Relaxed structures: P-31m SrSb2O6(10-12) on P4/nmm Ba2OTe(001)

1 cell of SrSb2O6(10-12) on 2 of Ba2OTe(001), with [1-210] along [100]; the film is strained by −4.6% and −4.9% in the plane and +6.1% along its normal. The learned potential PET-MAD placed the film on the substrate, for up to three pairs of terminations. DFT then relaxed up to 6 Å on each side of the interface, with the rest of the substrate held and the rest of the film rigid, and the same atoms of each slab alone.

The interface (16 Ba, 56 O, 16 Sb, 8 Sr and 8 Te atoms), relaxed in r2SCAN+rVV10:
104
Lattice="5.0417 0 0 0 10.0835 0 0 0 51.2" pbc="T T F"
Ba 0.003 2.524 6.679
Ba 0.003 7.565 6.679
Te 2.523 0.003 7
Te 2.523 5.045 7
O 0.005 2.526 9.059
O 0.005 7.567 9.059
Ba 5.036 0 9.965
Ba 2.514 2.521 9.96
Ba 5.036 5.042 9.965
Ba 2.514 7.563 9.96
O 2.521 0 10.841
O 2.521 5.042 10.841
Te 0 2.521 12.926
Te 0 7.563 12.926
Ba 2.521 0 13.28
Ba 2.521 5.042 13.28
Ba 0 2.521 16.594
Ba 0 7.563 16.594
Te 2.521 0 16.948
Te 2.521 5.042 16.948
O 0 2.521 19.033
O 0 7.563 19.033
Ba 2.522 7.578 19.849
Ba 5.032 5.004 19.878
Ba 5.027 0.052 19.957
Ba 2.515 2.516 19.963
O 2.501 5.067 20.756
O 2.49 10.068 20.868
Te 0.059 7.51 22.523
Te 4.997 2.536 22.859
Ba 2.495 4.985 23.254
Ba 2.511 0.102 23.426
O 0.859 5.413 25.169
Sb 4.866 7.005 25.237
O 4.101 8.913 25.178
O 3.347 6.097 25.858
O 1.393 0.353 25.98
Sr 4.713 3.656 26.263
O 3.893 1.33 26.566
Sb 4.842 9.666 26.826
O 0.511 7.787 26.942
O 1.69 2.82 27.492
Sb 2.304 0.926 27.655
O 3.256 9.301 27.93
Sr 2.58 6.989 28.106
O 0.69 0.203 28.495
O 3.855 4.315 28.46
O 1.327 5.164 29.024
Sb 2.292 3.465 29.29
O 2.954 1.626 29.401
O 4.145 6.618 29.993
Sb 4.805 4.791 30.147
O 0.691 3.066 30.322
Sr 4.815 0.982 30.932
O 1.376 8.015 30.898
O 3.209 4.022 30.978
O 3.875 8.97 31.515
Sb 4.825 7.264 31.737
O 0.419 5.408 31.883
O 1.647 0.312 32.429
Sb 2.285 8.54 32.575
O 3.235 6.835 32.796
O 3.902 1.698 33.334
Sr 2.294 4.741 33.382
O 0.688 7.782 33.428
O 1.354 2.646 33.966
Sb 2.304 0.94 34.187
O 2.94 9.167 34.333
O 4.168 4.071 34.879
Sb 4.806 2.216 35.025
O 0.714 0.511 35.247
O 1.381 5.458 35.784
Sr 4.815 8.5 35.833
O 3.209 1.458 35.878
O 3.875 6.405 36.416
Sb 4.825 4.699 36.637
O 0.419 2.843 36.783
O 1.647 7.83 37.33
Sb 2.285 5.975 37.475
O 3.235 4.27 37.697
O 3.902 9.217 38.234
Sr 2.294 2.176 38.283
O 0.688 5.217 38.328
O 1.336 0.103 38.84
Sb 2.292 8.476 39.07
O 2.934 6.618 39.234
O 4.187 1.579 39.884
Sb 4.805 9.798 39.937
O 0.702 8.073 40.153
Sr 4.871 5.882 40.662
O 3.165 9.083 40.725
O 1.395 2.963 40.857
O 3.88 3.885 41.527
Sb 4.847 2.168 41.702
O 0.406 0.261 41.752
O 1.592 5.356 42.292
Sb 2.289 3.482 42.61
O 3.947 7.153 42.689
O 3.24 1.719 42.767
Sr 2.435 9.473 42.985
O 0.729 2.64 43.387
Sb 2.645 6.254 43.673
O 3.02 4.441 44.244
O 1.754 7.628 44.531

The strained slab of P-31m SrSb2O6(10-12) alone (48 O, 16 Sb and 8 Sr atoms), relaxed in r2SCAN+rVV10:
72
Lattice="5.0417 0 0 0 10.0835 0 0 0 33.6" pbc="T T F"
O 0.319 5.644 6.878
O 4.111 8.824 7.178
Sb 4.474 7.009 7.743
O 1.345 0.523 8.035
Sr 4.676 3.778 8.417
O 3.876 1.444 8.65
O 3.178 6.11 8.729
Sb 4.83 9.772 8.816
O 0.476 7.898 9.132
Sb 2.271 0.998 9.712
O 1.666 2.901 9.66
O 3.238 9.371 9.893
O 0.681 0.209 10.559
O 3.942 4.173 10.684
Sr 2.244 7.368 10.752
O 1.365 5.172 11.251
O 2.925 1.593 11.527
Sb 2.307 3.452 11.469
O 4.187 6.629 12.173
Sb 4.822 4.77 12.335
O 0.737 3.065 12.567
Sr 4.817 0.99 13.124
O 1.376 8.049 13.088
O 3.211 4.031 13.169
O 3.878 8.979 13.707
Sb 4.828 7.273 13.928
O 0.422 5.416 14.075
O 1.65 0.321 14.621
Sb 2.288 8.549 14.766
O 3.237 6.844 14.988
O 3.904 1.707 15.525
Sr 2.296 4.75 15.574
O 0.691 7.791 15.62
O 1.357 2.654 16.157
Sb 2.307 0.948 16.378
O 2.943 9.176 16.525
O 4.171 4.08 17.071
Sb 4.809 2.225 17.216
O 0.717 0.52 17.438
O 1.383 5.467 17.975
Sr 4.817 8.509 18.024
O 3.211 1.467 18.07
O 3.878 6.414 18.607
Sb 4.828 4.708 18.829
O 0.422 2.852 18.975
O 1.65 7.839 19.521
Sb 2.288 5.984 19.667
O 3.237 4.279 19.888
O 3.904 9.226 20.425
Sr 2.296 2.185 20.474
O 0.691 5.226 20.52
O 1.339 0.112 21.031
Sb 2.294 8.485 21.262
O 2.937 6.627 21.425
O 4.19 1.588 22.076
Sb 4.808 9.807 22.129
O 0.705 8.082 22.345
Sr 4.874 5.891 22.854
O 3.168 9.092 22.916
O 1.398 2.972 23.048
O 3.882 3.894 23.719
O 0.408 0.269 23.943
Sb 4.85 2.176 23.894
O 1.595 5.365 24.483
Sb 2.291 3.491 24.802
O 3.949 7.162 24.881
O 3.243 1.728 24.959
Sr 2.438 9.482 25.176
O 0.732 2.649 25.579
Sb 2.648 6.263 25.864
O 3.023 4.45 26.436
O 1.757 7.637 26.722
